Relaxed crystal structures

MnB2O4 (C2/c), relaxed in r2SCAN+U:
{"group": "C2/c", "cell": {"a": 9.624, "b": 5.805, "c": 4.451, "beta": 108.16}, "sites": [["Mn", "4e", 0.5, 0.8244, 0.25], ["B", "8f", 0.3079, 0.608, 0.614], ["O", "8f", 0.6466, 0.8427, 0.971], ["O", "8f", 0.355, 0.578, 0.9529]]}

MnB2O4 (I-4), relaxed in r2SCAN+U:
{"group": "I-4", "cell": {"a": 4.366, "c": 6.417}, "sites": [["Mn", "2a", 0, 0, 0], ["B", "2b", 0, 0, 0.5], ["B", "2c", 0, 0.5, 0.25], ["O", "8g", 0.2519, 0.3641, 0.1275]]}

MnB2O4 (Pc), relaxed in r2SCAN+U:
{"group": "Pn", "cell": {"a": 6.188, "b": 4.489, "c": 4.437, "beta": 90.35}, "sites": [["Mn", "2a", 0.125, 0.2254, 0.495], ["B", "2a", 0.128, 0.793, 0.0095], ["B", "2a", 0.379, 0.299, 0.0082], ["O", "2a", 0.075, 0.7741, 0.3357], ["O", "2a", 0.4341, 0.2769, 0.3318], ["O", "2a", 0.1889, 0.1098, 0.9434], ["O", "2a", 0.3161, 0.6074, 0.9322]]}

MgB2O4 (Pc), relaxed in r2SCAN+U:
{"group": "Pn", "cell": {"a": 6.062, "b": 4.416, "c": 4.353, "beta": 90.53}, "sites": [["Mg", "2a", 0.125, 0.2139, 0.495], ["B", "2a", 0.1265, 0.8012, 0.0181], ["B", "2a", 0.3769, 0.3072, 0.0171], ["O", "2a", 0.0779, 0.7806, 0.3518], ["O", "2a", 0.4263, 0.2779, 0.3476], ["O", "2a", 0.1788, 0.1257, 0.9443], ["O", "2a", 0.3235, 0.6232, 0.9403]]}

MgB2O4 (I-4), relaxed in r2SCAN+U:
{"group": "I-4", "cell": {"a": 4.269, "c": 6.35}, "sites": [["Mg", "2a", 0, 0, 0], ["B", "2b", 0, 0, 0.5], ["B", "2c", 0, 0.5, 0.25], ["O", "8g", 0.2502, 0.3502, 0.1265]]}

MnTeO3 (Pnma), relaxed in r2SCAN+U:
{"group": "Pnma", "cell": {"a": 6.166, "b": 7.805, "c": 5.46}, "sites": [["Te", "4c", 0.0051, 0.25, 0.4862], ["Mn", "4a", 0, 0, 0], ["O", "4c", 0.4389, 0.25, 0.6747], ["O", "8d", 0.1793, 0.5711, 0.6341]]}

MnB2O4 (C2221), relaxed in r2SCAN+U:
{"group": "C222_1", "cell": {"a": 6.464, "b": 6.155, "c": 6.227}, "sites": [["Mn", "4a", 0.7785, 0, 0], ["B", "4a", 0.2032, 0, 0], ["B", "4b", 0, 0.6919, 0.25], ["O", "8c", 0.3222, 0.9466, 0.809], ["O", "8c", 0.5584, 0.3161, 0.0564]]}
